Relaxed surfaces of Sc5Zr3N8 (R-3m)

Miller indices refer to the conventional cell with roughly a = 6.4 Å, c = 15.8 Å. A slab's termination, or an adsorbate's site, needn't be the most stable one. Unless it was free, the lattice is the bulk crystal's, which may come from another functional.

A (01-12) slab with O added as an adsorbate (N16OSc10Zr6), relaxed in r2SCAN with the first 16 atoms held:
33
Lattice="6.4053 0 0 0 6.4068 0 0 0 21.7999" pbc="T T F"
Sc 6.391 0 6.33
N 1.588 1.613 6.277
N 4.819 1.618 6.276
Sc 3.215 3.203 6.33
N 1.588 4.793 6.277
N 4.819 4.789 6.276
Sc 3.214 0 6.354
Zr 6.388 3.203 6.361
N 0.008 0 8.52
N 3.204 0 8.52
Zr 1.602 1.602 8.52
Sc 4.805 1.602 8.52
N 0 3.203 8.52
N 3.196 3.203 8.52
Zr 1.602 4.805 8.52
Sc 4.805 4.805 8.52
Zr 3.242 0 10.816
Sc 6.371 0 10.834
N 1.601 1.568 10.775
Sc 3.234 3.203 10.785
Sc 6.375 3.203 10.774
N 1.601 4.839 10.775
N 4.798 1.596 10.854
N 4.798 4.811 10.854
N 3.061 3.203 12.845
Sc 1.589 1.637 12.933
N 0.127 3.203 12.852
Sc 1.589 4.77 12.933
N 3.258 0 13.07
N 6.348 0 13.086
Zr 4.808 1.706 13.265
Zr 4.808 4.701 13.265
O 4.795 3.203 14.645

A (01-12) slab with O added as an adsorbate (N16OSc10Zr6), relaxed in r2SCAN with the first 16 atoms held:
33
Lattice="6.4053 0 0 0 6.4068 0 0 0 21.7999" pbc="T T F"
Sc 6.391 0 6.33
N 1.588 1.613 6.277
N 4.819 1.618 6.276
Sc 3.215 3.203 6.33
N 1.588 4.793 6.277
N 4.819 4.789 6.276
Sc 3.214 0 6.354
Zr 6.388 3.203 6.361
N 0.008 0 8.52
N 3.204 0 8.52
Zr 1.602 1.602 8.52
Sc 4.805 1.602 8.52
N 0 3.203 8.52
N 3.196 3.203 8.52
Zr 1.602 4.805 8.52
Sc 4.805 4.805 8.52
N 4.792 4.818 10.702
N 1.608 1.594 10.789
Sc 3.227 3.229 10.817
Sc 6.384 3.24 10.806
N 1.603 4.805 10.838
Zr 3.23 6.362 10.808
Sc 6.386 6.376 10.818
N 4.805 1.602 10.863
N 0.003 0.043 13.003
N 3.193 0.034 13.002
Sc 1.597 1.61 12.991
Zr 4.819 1.619 12.999
N 0.003 3.172 13.014
N 3.199 3.166 13.004
Sc 1.59 4.794 13.022
Zr 4.805 4.809 13.527
O 4.805 4.814 15.299
